Relaxed structures from a DFT study of Si in place of Al paired with C in place of N at the 180° domain wall on (21-30) in wurtzite AlN

They can include metastable forms and reference structures, such as a clean host or a free molecule. Learned potentials proposed many of the starting structures, and made any amorphous part.

The defect with the wall at one place (Al107CN107Si), relaxed in r2SCAN+rVV10:
216
Lattice="9.9454 0 0 0 8.2116 0 -0.0002 2.931 27.5021" pbc="T T T"
N 2.642 0.243 0.374
N 7.614 0.242 0.372
Al 4.557 0.255 0.382
Al 9.528 0.255 0.382
N 0.154 1.987 0.712
Al 2.069 1.973 0.718
N 5.127 1.987 0.714
Al 7.042 1.973 0.718
N 2.638 5.529 1.396
Al 4.558 5.532 1.406
N 7.61 5.529 1.394
Al 9.53 5.532 1.404
N 0.168 7.281 1.71
Al 2.054 7.275 1.704
N 5.141 7.282 1.71
Al 7.027 7.275 1.703
N 2.651 2.591 2.388
Al 4.542 2.59 2.386
N 7.624 2.591 2.388
Al 9.514 2.59 2.385
N 0.165 4.344 2.726
Al 2.057 4.348 2.722
N 5.138 4.344 2.727
Al 7.03 4.348 2.722
N 2.647 7.868 3.4
Al 4.543 7.87 3.408
N 7.619 7.868 3.4
Al 9.516 7.87 3.407
N 0.161 1.417 3.741
Al 2.058 1.414 3.745
N 5.133 1.417 3.742
Al 7.031 1.414 3.745
N 2.647 4.932 4.417
Al 4.544 4.931 4.423
N 7.62 4.932 4.417
Al 9.517 4.932 4.422
N 0.161 6.692 4.754
Al 2.06 6.692 4.755
N 5.133 6.692 4.754
Al 7.032 6.692 4.755
N 2.647 2 5.436
Al 4.546 2 5.439
N 7.62 2 5.436
Al 9.519 2 5.439
N 0.161 3.761 5.772
Al 2.057 3.761 5.771
N 5.133 3.761 5.773
Al 7.03 3.761 5.771
N 2.646 7.276 6.448
N 7.619 7.276 6.448
Al 9.517 7.278 6.45
Al 4.545 7.278 6.45
N 0.16 0.824 6.79
Al 2.057 0.822 6.787
N 5.132 0.824 6.79
Al 7.029 0.822 6.788
N 2.651 4.349 7.463
Al 4.543 4.344 7.472
N 7.624 4.349 7.463
Al 9.515 4.344 7.471
N 0.164 6.101 7.802
Al 2.055 6.102 7.808
N 5.137 6.101 7.802
Al 7.027 6.102 7.809
N 2.653 1.411 8.48
Al 4.54 1.417 8.492
N 7.626 1.411 8.481
Al 9.512 1.417 8.492
N 0.15 3.163 8.794
Al 2.07 3.161 8.788
N 5.123 3.163 8.795
Al 7.043 3.161 8.79
N 2.64 6.706 9.476
Al 4.555 6.719 9.477
N 7.612 6.706 9.477
Al 9.527 6.719 9.476
N 0.153 8.449 9.817
Al 2.068 8.437 9.814
N 5.127 8.449 9.817
Al 7.041 8.438 9.815
Al 0.253 3.772 10.574
N 2.168 3.76 10.566
Al 5.226 3.771 10.575
N 7.141 3.759 10.568
Al 2.739 5.49 10.911
N 4.655 5.503 10.907
Al 7.712 5.49 10.912
N 9.628 5.504 10.906
Al 0.251 9.048 11.601
N 2.171 9.045 11.589
Al 5.224 9.047 11.6
N 7.144 9.044 11.591
Al 2.754 2.58 11.894
N 4.641 2.586 11.904
Al 7.727 2.579 11.899
N 9.613 2.586 11.9
Al 0.266 6.108 12.578
N 2.157 6.108 12.581
Al 5.238 6.106 12.58
N 7.129 6.108 12.583
Al 2.749 7.865 12.918
N 4.641 7.859 12.922
Al 7.725 7.865 12.92
N 9.616 7.861 12.925
Al 0.261 3.175 13.598
N 2.159 3.173 13.588
Al 5.238 3.173 13.602
N 7.133 3.172 13.596
Al 2.748 4.928 13.934
N 4.646 4.931 13.936
Al 7.721 4.93 13.938
N 9.618 4.933 13.93
N 2.156 8.448 14.615
Al 5.237 8.447 14.616
N 7.133 8.446 14.616
Al 0.257 8.453 14.627
Al 2.748 1.998 14.941
N 4.644 1.994 14.946
N 9.615 2.004 14.945
Al 7.716 1.998 14.958
Al 0.259 5.521 15.622
N 2.159 5.515 15.625
Al 5.237 5.517 15.629
N 7.131 5.514 15.632
Al 2.75 7.271 15.961
N 4.644 7.274 15.965
Al 7.717 7.277 15.976
N 9.615 7.27 15.97
Al 0.27 2.589 16.647
N 2.179 2.597 16.627
Al 5.21 2.578 16.649
N 7.102 2.578 16.647
Al 2.752 4.346 16.975
N 4.646 4.349 16.989
Al 7.718 4.329 16.978
N 9.615 4.356 16.97
Al 0.27 7.838 17.675
N 2.179 7.827 17.663
Al 5.211 7.863 17.664
N 7.104 7.853 17.667
Al 2.68 9.612 17.987
N 4.595 9.621 18.015
Al 7.72 9.619 18.009
C 9.665 9.64 18.095
Al 0.263 4.893 18.662
N 2.156 4.913 18.682
Al 5.239 4.922 18.677
N 7.141 4.915 18.687
N 9.617 6.633 19.032
Al 2.755 6.674 19.015
N 4.65 6.678 19.029
Al 7.721 6.685 19.007
Si 0.274 10.198 19.689
N 2.081 10.216 19.736
Al 5.212 10.204 19.69
N 7.088 10.209 19.707
Al 7.715 3.73 20.026
Al 2.742 3.767 20.042
N 4.629 3.752 20.038
N 9.655 3.661 20.052
Al 0.267 7.276 20.685
N 2.159 7.277 20.711
Al 5.24 7.279 20.707
N 7.146 7.287 20.711
Al 7.716 9.051 21.03
N 9.657 9.103 21.013
Al 2.743 9.027 21.067
N 4.63 9.035 21.053
Al 0.272 4.345 21.742
N 2.163 4.35 21.736
Al 5.241 4.342 21.721
N 7.146 4.345 21.718
Al 2.756 6.108 22.067
N 4.655 6.103 22.065
Al 7.724 6.107 22.059
N 9.624 6.113 22.054
Al 5.239 9.623 22.741
N 7.145 9.623 22.736
Al 0.274 9.643 22.756
N 2.165 9.628 22.755
Al 2.761 3.176 23.084
N 4.657 3.174 23.081
Al 7.725 3.175 23.078
N 9.622 3.182 23.09
Al 0.269 6.694 23.753
N 2.166 6.691 23.759
Al 5.242 6.691 23.757
N 7.14 6.688 23.755
Al 2.759 8.447 24.101
Al 7.726 8.447 24.09
N 4.655 8.45 24.098
N 9.624 8.453 24.086
Al 0.27 3.763 24.786
N 2.162 3.764 24.774
Al 5.242 3.758 24.78
N 7.133 3.763 24.771
Al 2.758 5.518 25.119
N 4.648 5.515 25.111
Al 7.729 5.517 25.116
N 9.621 5.519 25.109
Al 0.27 9.044 25.796
N 2.157 9.037 25.79
Al 5.245 9.043 25.799
N 7.132 9.036 25.785
Al 2.741 10.786 26.099
N 4.661 10.789 26.104
Al 7.713 10.786 26.096
N 9.633 10.789 26.103
Al 0.256 6.135 26.784
N 2.171 6.121 26.786
Al 5.229 6.133 26.785
N 7.144 6.119 26.785
Al 2.742 7.852 27.123
N 4.657 7.865 27.125
Al 7.714 7.852 27.12
N 9.628 7.865 27.122

The defect with the wall at one place (Al107CN107Si), relaxed in r2SCAN+rVV10:
216
Lattice="9.9454 0 0 0 8.2116 0 -0.0002 2.931 27.5021" pbc="T T T"
N 2.644 0.241 0.374
N 7.617 0.241 0.372
Al 4.559 0.252 0.382
Al 9.532 0.253 0.38
N 0.157 1.985 0.712
Al 2.072 1.972 0.719
N 5.13 1.984 0.714
Al 7.045 1.972 0.717
N 2.641 5.526 1.398
Al 4.561 5.529 1.407
N 7.614 5.526 1.396
Al 9.534 5.529 1.407
N 0.172 7.279 1.706
Al 2.058 7.272 1.705
N 5.144 7.279 1.71
Al 7.031 7.273 1.7
N 2.656 2.59 2.389
Al 4.546 2.587 2.386
N 7.628 2.59 2.387
Al 9.519 2.59 2.384
N 0.169 4.343 2.731
Al 2.06 4.346 2.727
N 5.144 4.341 2.728
Al 7.036 4.346 2.725
N 2.652 7.865 3.402
Al 4.547 7.866 3.408
N 7.625 7.866 3.394
Al 9.523 7.867 3.404
N 0.167 1.415 3.736
Al 2.064 1.411 3.744
N 5.139 1.413 3.742
Al 7.037 1.41 3.74
N 2.652 4.928 4.422
Al 4.547 4.929 4.423
N 7.628 4.93 4.421
Al 9.528 4.934 4.433
Al 7.037 6.691 4.747
N 0.17 6.697 4.751
Al 2.069 6.691 4.764
N 5.141 6.687 4.752
N 2.654 1.995 5.438
Al 4.548 1.998 5.435
N 7.626 1.997 5.431
Al 9.526 2.003 5.428
N 0.17 3.752 5.776
Al 2.067 3.758 5.782
N 5.14 3.756 5.772
Al 7.035 3.752 5.768
N 7.606 7.29 6.434
N 2.683 7.271 6.453
Al 4.575 7.271 6.456
Al 9.515 7.282 6.453
N 0.17 0.838 6.777
Al 2.066 0.811 6.784
N 5.138 0.83 6.795
Al 7.032 0.827 6.782
N 2.681 4.334 7.473
Al 4.573 4.344 7.47
N 7.606 4.308 7.47
Al 9.515 4.32 7.481
Al 2.064 6.101 7.816
N 5.19 6.103 7.821
Al 7.105 6.094 7.794
C 0.12 6.122 7.901
N 2.643 1.396 8.494
Al 4.546 1.403 8.484
N 7.629 1.395 8.489
Al 9.522 1.374 8.468
N 0.167 3.115 8.838
Al 2.064 3.166 8.813
N 5.135 3.159 8.835
Al 7.03 3.156 8.822
N 2.696 6.691 9.513
Al 4.572 6.686 9.496
N 7.704 6.697 9.542
Si 9.511 6.68 9.495
Al 2.069 8.423 9.832
N 5.155 8.444 9.844
Al 7.043 8.46 9.848
N 0.129 8.354 9.858
N 2.639 3.769 10.517
Al 4.544 3.76 10.514
N 7.626 3.758 10.517
Al 9.518 3.758 10.492
Al 2.069 5.533 10.837
N 0.127 5.585 10.819
N 5.154 5.516 10.859
Al 7.042 5.508 10.874
N 2.639 9.038 11.524
Al 4.544 9.035 11.527
N 7.622 9.043 11.542
Al 9.512 9.038 11.548
N 0.16 2.594 11.86
Al 2.06 2.589 11.865
N 5.13 2.585 11.871
Al 7.028 2.589 11.873
N 2.64 6.105 12.543
Al 4.545 6.105 12.547
N 7.62 6.109 12.561
Al 9.511 6.124 12.562
N 0.162 7.874 12.896
Al 2.06 7.868 12.884
N 5.128 7.867 12.887
Al 7.023 7.869 12.89
N 2.645 3.169 13.562
Al 4.543 3.172 13.563
N 7.618 3.173 13.565
Al 9.516 3.175 13.559
N 0.16 4.934 13.892
Al 2.059 4.928 13.896
N 5.129 4.932 13.904
Al 7.026 4.929 13.907
N 2.651 8.456 14.577
Al 4.542 8.451 14.586
N 7.623 8.457 14.581
Al 9.514 8.456 14.592
N 0.164 2.001 14.915
Al 2.055 1.998 14.922
N 5.137 1.997 14.917
Al 7.027 1.999 14.925
N 2.652 5.518 15.591
Al 4.539 5.525 15.605
N 7.628 5.518 15.596
Al 9.514 5.525 15.602
N 0.151 7.271 15.91
Al 2.071 7.268 15.902
N 5.123 7.271 15.91
Al 7.043 7.268 15.905
N 2.64 2.601 16.591
Al 4.556 2.615 16.591
N 7.614 2.602 16.593
Al 9.529 2.616 16.591
N 0.156 4.347 16.928
Al 2.071 4.333 16.926
N 5.128 4.346 16.931
Al 7.043 4.334 16.929
Al 0.256 7.878 17.69
N 2.171 7.866 17.681
Al 5.228 7.879 17.69
N 7.143 7.867 17.683
Al 2.742 9.597 18.026
N 4.658 9.611 18.022
Al 7.715 9.598 18.027
N 9.631 9.611 18.021
Al 0.255 4.944 18.712
N 2.175 4.941 18.702
Al 5.227 4.944 18.714
N 7.147 4.942 18.704
Al 2.758 6.687 19.011
N 4.644 6.694 19.019
Al 7.73 6.687 19.012
N 9.617 6.694 19.018
Al 0.27 10.214 19.694
N 2.161 10.215 19.696
Al 5.243 10.214 19.694
N 7.134 10.215 19.697
Al 2.755 3.76 20.03
N 4.647 3.756 20.035
Al 7.728 3.761 20.031
N 9.62 3.756 20.034
Al 0.269 7.282 20.716
N 2.166 7.28 20.708
Al 5.241 7.283 20.716
N 7.138 7.28 20.708
N 9.624 9.041 21.05
Al 2.753 9.038 21.053
N 4.652 9.041 21.05
Al 7.726 9.038 21.053
Al 0.268 4.344 21.731
N 2.165 4.344 21.725
Al 5.241 4.344 21.732
N 7.137 4.344 21.725
Al 2.752 6.105 22.064
N 4.652 6.104 22.063
Al 7.725 6.105 22.064
N 9.624 6.104 22.062
Al 0.266 9.624 22.747
N 2.165 9.624 22.744
Al 5.239 9.624 22.748
N 7.138 9.624 22.744
Al 2.755 3.173 23.08
N 4.651 3.173 23.081
Al 7.727 3.173 23.079
N 9.624 3.173 23.08
Al 0.268 6.691 23.758
N 2.166 6.688 23.757
Al 5.24 6.69 23.759
N 7.138 6.688 23.757
Al 2.755 8.446 24.096
N 4.652 8.448 24.099
Al 7.728 8.446 24.096
N 9.625 8.448 24.098
Al 0.27 3.757 24.78
N 2.161 3.761 24.772
Al 5.242 3.756 24.781
N 7.134 3.761 24.771
Al 2.757 5.515 25.117
N 4.648 5.513 25.11
Al 7.73 5.515 25.117
N 9.621 5.513 25.11
Al 0.272 9.041 25.8
N 2.159 9.035 25.789
Al 5.245 9.041 25.8
N 7.132 9.035 25.789
Al 2.741 10.785 26.098
N 4.662 10.787 26.103
Al 7.715 10.785 26.096
N 9.634 10.787 26.102
Al 0.258 6.131 26.784
N 2.173 6.118 26.785
Al 5.23 6.131 26.785
N 7.145 6.118 26.785
Al 2.743 7.85 27.123
Al 7.717 7.85 27.122
N 4.658 7.862 27.126
N 9.631 7.862 27.126

The defect with the wall at one place (Al107CN107Si), relaxed in r2SCAN+rVV10:
216
Lattice="9.9454 0 0 0 8.2116 0 -0.0002 2.931 27.5021" pbc="T T T"
N 2.638 0.241 0.372
N 7.611 0.241 0.372
Al 4.553 0.254 0.381
Al 9.526 0.254 0.38
N 0.151 1.986 0.712
Al 2.066 1.972 0.717
N 5.124 1.986 0.712
Al 7.039 1.972 0.717
N 2.634 5.528 1.394
Al 4.555 5.531 1.405
N 7.607 5.527 1.394
Al 9.527 5.531 1.405
N 0.164 7.28 1.709
Al 2.051 7.274 1.702
N 5.137 7.28 1.709
Al 7.024 7.274 1.703
N 2.648 2.59 2.386
Al 4.539 2.589 2.385
N 7.62 2.59 2.388
Al 9.511 2.589 2.385
N 0.162 4.343 2.726
Al 2.054 4.347 2.721
N 5.135 4.342 2.726
Al 7.026 4.347 2.722
N 2.643 7.867 3.399
Al 4.54 7.869 3.407
N 7.616 7.867 3.4
Al 9.513 7.869 3.407
N 0.157 1.416 3.74
Al 2.055 1.413 3.742
N 5.13 1.415 3.741
Al 7.028 1.413 3.745
N 2.644 4.931 4.416
Al 4.541 4.93 4.423
N 7.616 4.931 4.417
Al 9.513 4.931 4.422
N 0.157 6.691 4.754
Al 2.056 6.691 4.754
N 5.13 6.69 4.753
Al 7.029 6.691 4.756
N 2.643 1.999 5.433
Al 4.543 1.998 5.438
N 7.616 1.999 5.437
Al 9.515 2 5.438
N 0.157 3.76 5.771
Al 2.054 3.76 5.769
N 5.13 3.759 5.772
Al 7.027 3.76 5.772
N 2.643 7.274 6.447
Al 4.541 7.277 6.449
N 7.616 7.274 6.45
Al 9.513 7.277 6.451
N 0.155 0.823 6.787
Al 2.052 0.821 6.782
N 5.13 0.823 6.789
Al 7.027 0.821 6.79
N 2.648 4.348 7.461
Al 4.54 4.343 7.472
N 7.62 4.348 7.465
Al 9.511 4.345 7.471
N 0.158 6.101 7.805
Al 2.049 6.1 7.807
N 5.135 6.099 7.801
Al 7.026 6.102 7.812
N 2.652 1.411 8.47
Al 4.536 1.416 8.488
N 7.62 1.407 8.486
Al 9.509 1.414 8.49
N 0.147 3.161 8.789
Al 2.066 3.157 8.782
N 5.12 3.162 8.796
Al 7.041 3.159 8.791
N 2.635 6.701 9.475
Al 4.549 6.715 9.473
N 7.607 6.707 9.483
Al 9.526 6.722 9.485
Al 2.071 8.437 9.803
N 5.111 8.446 9.817
Al 7.027 8.437 9.823
N 0.161 8.453 9.81
Al 0.249 3.773 10.565
N 2.166 3.754 10.562
Al 5.228 3.771 10.575
N 7.138 3.756 10.572
Al 2.741 5.481 10.903
N 4.653 5.501 10.905
Al 7.709 5.49 10.918
N 9.624 5.497 10.909
Al 0.265 9.05 11.6
Al 5.191 9.04 11.603
N 7.105 9.042 11.6
N 2.201 9.053 11.569
Al 2.76 2.581 11.887
N 4.641 2.593 11.912
Al 7.724 2.564 11.891
N 9.611 2.594 11.891
Al 0.275 6.082 12.591
N 2.177 6.07 12.585
Al 5.218 6.106 12.58
N 7.103 6.098 12.588
Al 2.687 7.851 12.905
N 4.593 7.857 12.94
Al 7.724 7.863 12.926
C 9.663 7.877 13.02
Al 0.266 3.136 13.584
N 2.158 3.154 13.6
Al 5.244 3.166 13.601
N 7.145 3.158 13.607
Al 2.757 4.914 13.936
N 4.652 4.921 13.948
Al 7.723 4.926 13.928
N 9.62 4.876 13.951
Si 0.277 8.438 14.611
Al 5.217 8.444 14.614
N 7.09 8.449 14.629
N 2.082 8.455 14.656
Al 7.716 1.971 14.946
N 9.658 1.902 14.972
Al 2.743 2.007 14.96
N 4.632 1.992 14.957
Al 0.269 5.517 15.605
N 2.161 5.517 15.631
Al 5.243 5.519 15.627
N 7.148 5.528 15.632
N 9.66 7.343 15.933
Al 2.744 7.268 15.987
N 4.632 7.275 15.974
Al 7.719 7.293 15.951
Al 5.243 2.583 16.642
N 7.148 2.585 16.64
Al 0.275 2.586 16.662
N 2.165 2.59 16.657
Al 2.758 4.349 16.987
N 4.657 4.344 16.985
Al 7.726 4.348 16.979
N 9.626 4.354 16.974
Al 0.277 7.883 17.674
N 2.167 7.868 17.674
Al 5.243 7.864 17.659
N 7.147 7.864 17.656
Al 2.762 9.627 18.007
N 4.659 9.625 18.002
Al 7.726 9.627 18.002
N 9.625 9.632 18.01
Al 0.271 4.934 18.674
N 2.168 4.935 18.679
Al 5.244 4.931 18.678
N 7.142 4.931 18.675
Al 2.759 6.692 19.023
N 4.657 6.692 19.016
Al 7.726 6.691 19.014
N 9.626 6.695 19.005
Al 0.27 10.216 19.703
N 2.168 10.213 19.697
Al 5.243 10.212 19.697
N 7.14 10.212 19.694
Al 2.756 3.761 20.034
N 4.654 3.76 20.032
Al 7.728 3.76 20.032
N 9.626 3.764 20.03
Al 0.268 7.279 20.709
N 2.166 7.279 20.711
Al 5.243 7.279 20.711
N 7.141 7.279 20.707
N 4.653 9.038 21.049
N 9.625 9.039 21.049
Al 2.755 9.038 21.053
Al 7.727 9.038 21.05
Al 0.268 4.347 21.727
N 2.166 4.346 21.725
Al 5.24 4.345 21.727
N 7.138 4.346 21.723
Al 2.754 6.105 22.067
N 4.652 6.105 22.063
Al 7.726 6.105 22.064
N 9.624 6.106 22.061
Al 0.266 9.624 22.747
N 2.165 9.625 22.744
Al 5.239 9.624 22.747
N 7.138 9.624 22.742
Al 2.754 3.174 23.079
N 4.651 3.174 23.079
Al 7.727 3.173 23.078
N 9.624 3.174 23.078
Al 0.266 6.692 23.757
N 2.164 6.689 23.757
Al 5.239 6.691 23.758
N 7.137 6.689 23.756
Al 2.754 8.447 24.096
N 4.651 8.449 24.098
Al 7.726 8.447 24.095
N 9.623 8.45 24.098
Al 0.267 3.758 24.778
N 2.159 3.762 24.77
Al 5.24 3.757 24.779
N 7.131 3.762 24.769
Al 2.754 5.515 25.117
N 4.645 5.514 25.109
Al 7.727 5.515 25.116
N 9.618 5.514 25.108
Al 0.269 9.043 25.799
N 2.155 9.036 25.788
Al 5.241 9.043 25.799
N 7.128 9.036 25.787
Al 2.738 10.786 26.096
N 4.658 10.789 26.102
Al 7.71 10.786 26.096
N 9.631 10.789 26.102
Al 0.252 6.132 26.784
N 2.168 6.119 26.784
Al 5.226 6.132 26.784
N 7.141 6.118 26.784
Al 2.739 7.851 27.121
N 4.653 7.863 27.124
Al 7.711 7.851 27.121
N 9.626 7.863 27.124

The defect with the wall at one place (Al107CN107Si), relaxed in r2SCAN+rVV10:
216
Lattice="9.9454 0 0 0 8.2116 0 -0.0002 2.931 27.5021" pbc="T T T"
N 2.638 0.241 0.372
N 7.611 0.241 0.372
Al 4.553 0.254 0.381
Al 9.525 0.254 0.381
N 0.15 1.986 0.711
Al 2.066 1.972 0.716
N 5.124 1.986 0.712
Al 7.039 1.972 0.717
N 2.634 5.528 1.394
Al 4.554 5.531 1.405
N 7.606 5.527 1.395
Al 9.526 5.531 1.405
N 0.164 7.28 1.709
Al 2.051 7.274 1.702
N 5.137 7.28 1.709
Al 7.024 7.274 1.703
N 2.647 2.591 2.385
Al 4.538 2.589 2.384
N 7.62 2.591 2.387
Al 9.51 2.59 2.384
N 0.161 4.343 2.727
Al 2.053 4.347 2.722
N 5.134 4.343 2.727
Al 7.026 4.347 2.723
N 2.642 7.867 3.398
Al 4.539 7.869 3.407
N 7.615 7.867 3.4
Al 9.512 7.869 3.407
N 0.156 1.416 3.738
Al 2.054 1.413 3.74
N 5.129 1.416 3.739
Al 7.027 1.413 3.743
N 2.643 4.931 4.417
Al 4.54 4.931 4.423
N 7.615 4.931 4.419
Al 9.512 4.932 4.423
N 0.156 6.692 4.755
Al 2.055 6.692 4.755
N 5.129 6.691 4.755
Al 7.028 6.692 4.757
N 2.643 2 5.429
Al 4.541 1.999 5.434
N 7.615 2 5.434
Al 9.513 2 5.434
N 0.156 3.759 5.771
Al 2.054 3.759 5.772
N 5.129 3.758 5.772
Al 7.027 3.759 5.775
N 2.642 7.277 6.448
Al 4.542 7.277 6.453
N 7.614 7.277 6.452
Al 9.513 7.277 6.455
N 0.154 0.827 6.784
Al 2.051 0.826 6.781
N 5.13 0.826 6.785
Al 7.026 0.826 6.789
N 2.642 4.342 7.463
Al 4.54 4.345 7.466
N 7.614 4.342 7.467
Al 9.512 4.346 7.466
N 0.152 6.104 7.808
Al 2.048 6.1 7.8
N 5.129 6.102 7.805
Al 7.027 6.101 7.807
N 2.647 1.416 8.468
Al 4.537 1.41 8.483
N 7.617 1.412 8.484
Al 9.511 1.409 8.486
N 0.157 3.167 8.814
Al 2.048 3.166 8.82
N 5.133 3.166 8.817
Al 7.023 3.168 8.826
N 2.647 6.686 9.492
Al 4.531 6.695 9.502
N 7.62 6.69 9.505
Al 9.511 6.7 9.517
N 0.156 8.446 9.804
Al 2.071 8.44 9.793
N 5.107 8.44 9.81
Al 7.029 8.439 9.814
N 2.641 3.765 10.486
Al 4.555 3.785 10.488
N 7.601 3.773 10.498
Al 9.519 3.791 10.485
N 0.16 5.509 10.832
Al 2.07 5.495 10.82
N 5.113 5.519 10.832
Al 7.028 5.506 10.837
N 2.197 9.046 11.563
Al 5.195 9.043 11.594
N 7.103 9.034 11.594
Al 0.267 9.053 11.592
Al 7.712 2.542 11.922
Al 2.747 2.558 11.919
N 4.657 2.578 11.93
N 9.628 2.581 11.91
Al 0.266 6.089 12.627
N 2.201 6.073 12.602
Al 5.194 6.114 12.616
N 7.109 6.104 12.618
Al 2.693 7.846 12.9
N 4.592 7.864 12.939
Al 7.728 7.854 12.922
C 9.662 7.882 13.017
Al 0.27 3.137 13.579
N 2.156 3.156 13.605
Al 5.247 3.165 13.596
N 7.143 3.16 13.611
Al 2.761 4.913 13.933
Al 7.726 4.927 13.924
N 4.649 4.914 13.954
N 9.618 4.872 13.953
Si 0.278 8.441 14.609
Al 5.219 8.449 14.614
N 7.093 8.452 14.627
N 2.084 8.457 14.653
Al 7.719 1.97 14.949
N 9.66 1.903 14.973
Al 2.745 2.006 14.965
N 4.633 1.994 14.959
Al 0.271 5.516 15.609
N 2.162 5.515 15.631
Al 5.246 5.518 15.631
N 7.15 5.526 15.633
Al 7.719 7.292 15.948
N 9.661 7.343 15.931
Al 2.745 7.267 15.984
N 4.633 7.275 15.971
Al 5.245 2.583 16.642
N 7.149 2.585 16.641
Al 0.276 2.585 16.663
N 2.166 2.59 16.658
Al 2.76 4.349 16.988
N 4.658 4.344 16.987
Al 7.728 4.348 16.98
N 9.627 4.353 16.975
Al 0.278 7.883 17.673
N 2.168 7.868 17.672
Al 5.244 7.864 17.658
N 7.148 7.863 17.655
Al 2.763 9.627 18.008
N 4.66 9.624 18.002
Al 7.727 9.626 18.002
N 9.626 9.631 18.011
Al 0.272 4.934 18.675
N 2.169 4.934 18.679
Al 5.245 4.931 18.679
N 7.143 4.931 18.677
Al 2.76 6.692 19.023
N 4.658 6.692 19.016
Al 7.727 6.691 19.013
N 9.627 6.695 19.004
Al 0.271 10.215 19.703
N 2.169 10.212 19.698
Al 5.243 10.211 19.697
N 7.141 10.211 19.694
Al 2.757 3.76 20.035
N 4.654 3.759 20.032
Al 7.729 3.76 20.032
N 9.627 3.763 20.03
Al 0.268 7.279 20.708
N 2.166 7.279 20.711
Al 5.243 7.279 20.711
N 7.141 7.278 20.706
N 4.654 9.037 21.05
N 9.626 9.038 21.05
Al 2.756 9.038 21.053
Al 7.728 9.038 21.05
Al 0.268 4.346 21.727
N 2.166 4.346 21.725
Al 5.241 4.345 21.727
N 7.139 4.345 21.724
Al 2.755 6.105 22.067
N 4.652 6.105 22.063
Al 7.727 6.105 22.064
N 9.624 6.106 22.06
Al 0.266 9.624 22.747
N 2.165 9.624 22.744
Al 5.239 9.624 22.747
N 7.138 9.624 22.742
Al 2.755 3.173 23.079
N 4.651 3.173 23.079
Al 7.727 3.173 23.078
N 9.624 3.174 23.078
Al 0.266 6.692 23.757
N 2.164 6.689 23.757
Al 5.239 6.691 23.758
N 7.137 6.689 23.756
Al 2.754 8.447 24.096
N 4.651 8.449 24.098
Al 7.727 8.447 24.095
N 9.623 8.449 24.098
Al 0.267 3.757 24.779
N 2.159 3.762 24.77
Al 5.24 3.757 24.779
N 7.131 3.762 24.769
Al 2.755 5.515 25.117
N 4.645 5.514 25.109
Al 7.727 5.515 25.116
N 9.618 5.514 25.108
Al 0.268 9.043 25.799
N 2.155 9.036 25.788
Al 5.241 9.042 25.799
N 7.128 9.036 25.787
Al 2.738 10.785 26.096
N 4.658 10.789 26.102
Al 7.71 10.785 26.096
N 9.63 10.789 26.102
Al 0.252 6.133 26.783
N 2.168 6.119 26.784
Al 5.225 6.132 26.784
N 7.141 6.119 26.784
Al 2.739 7.851 27.121
N 4.653 7.863 27.124
Al 7.711 7.851 27.121
N 9.625 7.863 27.124
